Relaxed surfaces of CuSn2As3 (Cc)

Miller indices refer to the conventional cell with roughly a = 7.3 Å, b = 12.7 Å, c = 7.3 Å, beta = 109.9°. A slab's termination, or an adsorbate's site, needn't be the most stable one. Unless it was free, the lattice is the bulk crystal's, which may come from another functional.

A (11-1) slab (12 As, 4 Cu and 8 Sn atoms), relaxed in r2SCAN+rVV10 with the first 8 atoms held:
24
Lattice="7.1817 0 0 2.3815 7.9342 0 0 0 23.7443" pbc="T T F"
Sn 0.839 1.728 10.668
Cu 2.116 5.838 10.715
As 4.235 4.925 11.232
As 3.365 1.231 11.291
Cu 4.457 2.967 12.516
Sn 5.592 6.782 12.454
As 8.138 6.109 12.764
As 6.675 2.223 12.899
Sn 1.717 2.534 7.329
As 5.822 6.796 7.32
As 4.412 2.871 7.416
Cu 3.844 7.811 7.9
Sn 4.453 0.708 8.878
Sn 5.538 4.719 8.961
As 9.262 7.751 9.36
As 8.112 4.077 9.457
Sn 8.145 3.974 14.312
Sn 8.971 7.929 14.409
As 3.403 2.916 14.694
As 4.383 7.409 14.757
Cu 3.741 0.786 15.614
Sn 4.703 4.964 15.595
As 7.141 5.043 16.586
As 7.755 7.443 16.69

A (010) slab (12 As, 4 Cu and 8 Sn atoms), relaxed in r2SCAN+rVV10:
24
Lattice="7.1824 0 0 -2.4198 6.778 0 0 0 25.0203" pbc="T T F"
As -0.021 2.605 7.127
As 2.235 5.758 7.094
Sn 6.911 0.099 7.7
Cu 1.996 3.551 7.829
As 3.519 2.501 9.254
Sn 1.239 6.639 9.329
Sn -1.106 3.197 9.428
As -1.26 5.845 9.61
Sn 2.316 3.221 11.494
As 2.592 5.864 11.477
Cu -2.379 6.745 11.493
As -0.115 2.303 11.685
As -1.325 5.692 13.335
As 3.802 2.475 13.544
Cu -1.169 3.356 13.527
Sn 1.106 6.61 13.527
As -0.05 2.456 15.41
Sn -2.316 6.586 15.592
Sn 2.449 3.25 15.691
As 2.309 5.89 15.766
Cu 3.206 0.162 17.191
Sn 5.701 3.488 17.321
As 3.445 2.369 17.926
As -1.231 5.994 17.894

A (11-1) slab (24 As, 8 Cu and 16 Sn atoms), relaxed in r2SCAN+rVV10 with the first 20 atoms held:
48
Lattice="8.2839 0 0 -4.1293 13.7569 0 0 0 24.969" pbc="T T F"
Cu 4.135 6.53 10.715
Sn -0.168 6.572 10.668
Cu 2.071 13.409 10.715
Sn -2.233 13.45 10.668
As 3.87 4.238 11.232
As 1.805 11.117 11.232
As 0.082 4.009 11.291
As -1.983 10.888 11.291
Cu 2.058 3.463 12.516
Sn 6.038 3.473 12.454
Cu -0.007 10.341 12.516
Sn 3.974 10.351 12.454
As 6.126 0.84 12.764
As 4.061 7.719 12.764
As 1.984 1.125 12.899
As -0.081 8.003 12.899
Sn 4.047 0.222 14.287
Sn -0.095 0.341 14.343
Sn 1.982 7.101 14.287
Sn -2.16 7.219 14.343
As 6.138 3.346 7.354
Sn 0.834 5.886 7.366
As 1.928 3.427 7.457
As 4.038 11.428 7.736
As -0.102 11.607 7.812
Cu 6.484 5.545 7.986
Sn -2.149 10.105 8.822
Sn -0.138 2.623 8.871
Sn 4.064 2.816 8.924
Sn 1.945 10.092 8.864
As 2.112 7.296 9.348
As 5.946 7.356 9.299
As 3.858 13.564 9.251
As 0.079 13.694 9.412
As 1.972 4.461 14.688
As -0.069 11.335 14.661
As 6.151 4.671 14.778
As 4.163 11.432 14.878
Cu -2.067 10.449 15.537
Cu -0.097 4.146 15.726
As 7.372 1.95 16.338
Sn 4.054 4.39 16.41
As 4.93 1.672 16.489
Sn 1.903 11.017 16.488
As 2.068 8.212 16.642
As -2.053 8.343 16.681
Cu 4.184 7.181 16.818
Sn -0.039 6.525 17.081

A (001) slab (12 As, 4 Cu and 8 Sn atoms), relaxed in r2SCAN+rVV10 with the first 12 atoms held:
24
Lattice="7.1817 0 0 -3.5901 6.2199 0 0 0 25.4955" pbc="T T F"
As 1.248 0.464 10.529
As 5.151 2.388 10.744
As 1.579 4.797 10.731
Sn 2.605 2.472 11.48
Sn -0.959 4.689 11.488
Cu 6.311 0.497 11.577
As 6.354 0.265 13.918
As 2.76 2.718 14.12
As -1.112 4.607 14.133
Sn 3.936 0.466 14.877
Sn 0.234 2.444 14.869
Cu 3.852 4.666 14.966
As 0.291 2.51 7.123
As 3.593 0.621 7.325
As 3.88 4.925 7.378
Sn 5.038 2.66 8.081
Sn 1.361 4.699 8.067
Cu 1.375 0.65 8.178
As 3.688 5.035 17.296
As 3.77 0.59 17.514
As 0.299 2.81 17.477
Cu 1.409 4.842 17.628
Sn 4.903 2.892 18.035
Sn 1.346 0.668 18.775

A (001) slab (12 As, 4 Cu and 8 Sn atoms), relaxed in r2SCAN+rVV10 with the first 12 atoms held:
24
Lattice="7.1817 0 0 -3.5901 6.2199 0 0 0 25.4955" pbc="T T F"
As 1.248 0.464 10.529
As 5.151 2.388 10.744
As 1.579 4.797 10.731
Sn 2.605 2.472 11.48
Sn -0.959 4.689 11.488
Cu 6.311 0.497 11.577
As 6.354 0.265 13.918
As 2.76 2.718 14.12
As -1.112 4.607 14.133
Sn 3.936 0.466 14.877
Sn 0.234 2.444 14.869
Cu 3.852 4.666 14.966
As 3.71 0.492 7.213
As 0.414 2.391 7.266
As 4.01 4.804 7.311
Sn 5.097 2.541 8.074
Sn 1.491 4.643 8.063
Cu 1.522 0.498 8.182
As 3.679 5.032 17.3
As 3.757 0.587 17.515
As 0.297 2.809 17.478
Cu 1.403 4.845 17.633
Sn 4.901 2.889 18.007
Sn 1.338 0.668 18.775

A (13-1) slab (24 As, 8 Cu and 16 Sn atoms), relaxed in r2SCAN+rVV10 with the first 24 atoms held:
48
Lattice="8.2839 0 0 2.09 10.7882 0 0 0 25.5718" pbc="T T F"
As 1.997 3.005 10.528
As 10.102 10.097 10.562
As 6.138 3.187 10.785
As 4.236 6.489 10.806
As 6.314 10.079 10.798
As 8.025 6.717 10.868
Sn 8.201 1.717 11.549
Sn 3.987 9.026 11.526
Cu 8.29 8.966 11.547
Sn 1.909 5.449 11.554
Cu 6.213 5.41 11.603
Sn 4.059 1.793 11.656
As 5.947 5.295 13.95
As 8.216 8.992 13.916
As 8.366 1.687 14.194
As 2.159 5.277 14.185
As 4.074 9.173 14.173
As 3.87 1.915 14.256
Sn 6.038 0.647 14.942
Cu 4.135 4.165 14.935
Sn 8.116 4.224 14.914
Sn 6.137 7.704 14.937
Cu 2.058 0.608 14.991
Sn 1.995 7.779 15.044
As 6.122 7.782 7.101
As 6.274 0.529 7.248
As 3.882 4.095 7.206
As 8.359 4.143 7.295
As 1.977 7.987 7.278
As 1.763 0.722 7.852
Sn 6.113 3.011 8.103
Sn 3.996 6.56 8.135
Sn 6.154 10.234 8.141
Cu 1.986 3 8.18
Sn 8.234 6.605 8.219
Cu 1.987 10.191 8.22
As 4.356 4.237 17.292
As 2.1 0.294 17.373
As 6.276 0.507 17.521
As 8.271 4.218 17.546
As 6.287 7.686 17.555
As 1.996 7.823 17.639
Cu 8.328 6.545 17.705
Cu 2.096 10.141 17.681
Sn 2.209 2.824 17.75
Sn 4.117 6.534 18.7
Sn 6.214 2.887 18.78
Sn 6.292 10.093 18.797

A (100) slab (24 As, 8 Cu and 16 Sn atoms), relaxed in r2SCAN+rVV10 with the first 24 atoms held:
48
Lattice="7.197 0 0 0 12.4386 0 0 0 25.5874" pbc="T T F"
Sn 5.943 1.02 10.522
Sn 2.345 11.419 10.522
Sn 2.306 3.175 10.654
Cu 5.987 5.217 10.689
Cu 2.389 7.221 10.689
Sn 5.904 9.263 10.654
As 1.055 5.37 11.307
As 4.653 7.068 11.307
As 4.846 3.267 11.405
As 1.248 9.172 11.405
As 1.135 1.031 11.683
As 4.734 11.407 11.683
Sn 1.137 5.2 13.904
Sn 4.736 7.239 13.904
Sn 4.697 3.044 14.036
Sn 1.098 9.395 14.036
Cu 1.181 1.002 14.071
Cu 4.78 11.436 14.071
As 3.446 0.849 14.689
As 7.044 11.589 14.689
As 0.04 2.952 14.787
As 3.639 9.486 14.787
As 3.526 5.188 15.065
As 7.125 7.25 15.065
Sn 7.187 3.108 6.862
Sn 3.589 9.331 6.862
Sn 3.697 5.24 7.106
Sn 0.098 7.199 7.106
As 5.974 0.915 7.928
Cu 3.646 1.043 7.878
Cu 0.048 11.396 7.878
As 2.376 11.524 7.928
As 2.447 3.033 8.047
As 6.045 9.406 8.047
As 6.09 5.117 8.313
As 2.491 7.321 8.313
Sn 3.51 1.082 17.321
Sn 7.109 11.356 17.321
Cu 3.508 5.143 17.413
Cu 7.106 7.296 17.413
Sn 7.182 3.14 17.454
Sn 3.584 9.298 17.454
As 5.805 5.378 17.752
As 2.207 7.061 17.752
As 2.437 3.24 18.393
As 6.036 9.199 18.393
As 5.919 1.021 18.463
As 2.32 11.417 18.463

A (110) slab (24 As, 8 Cu and 16 Sn atoms), relaxed in r2SCAN+rVV10 with the first 18 atoms held:
48
Lattice="7.197 0 0 2.4149 14.1589 0 0 0 26.1648" pbc="T T F"
Sn 1.161 2.594 11.233
Sn 2.368 9.674 11.233
As 7.149 0.238 11.274
As 8.356 7.317 11.274
As 3.55 2.05 12.259
As 4.758 9.129 12.259
Sn 4.721 4.425 12.379
Sn 5.928 11.504 12.379
As 7.261 4.147 13.082
As 8.468 11.226 13.082
Cu 1.205 6.202 13.385
Cu 2.412 13.282 13.385
As 3.469 6.041 14.001
As 4.677 13.121 14.001
Cu 3.596 0.884 14.343
Cu 4.804 7.963 14.343
As 5.86 0.454 14.813
As 7.068 7.533 14.813
As 3.247 8.765 7.64
As 5.059 1.779 7.808
As 5.785 8.886 7.868
Cu 3.134 2.865 8.404
Cu 5.916 3.712 8.783
As 1.101 3.864 8.836
As 2.096 10.722 8.848
Cu 4.475 10.698 8.773
Cu 6.907 10.824 8.795
Sn 3.492 13.482 8.911
Sn 2.435 6.316 9.175
As 4.858 5.488 9.955
As 5.924 12.619 9.984
Sn 4.792 0.869 10.183
Sn 5.986 7.85 10.276
Sn 8.199 9.783 15.266
Sn 7.139 2.731 15.364
As 3.535 9.348 15.8
As 2.501 2.241 15.967
Sn 3.613 4.68 16.246
Sn 4.544 11.739 16.226
Sn 7.265 6.61 17.221
As 6.012 4.204 17.318
As 6.872 10.864 17.299
Sn 8.078 13.701 17.325
As 2.473 5.996 18.239
As 3.387 13.03 18.21
Sn 2.825 0.912 18.329
Sn 3.601 8.481 18.291
As 6.311 8.744 18.651
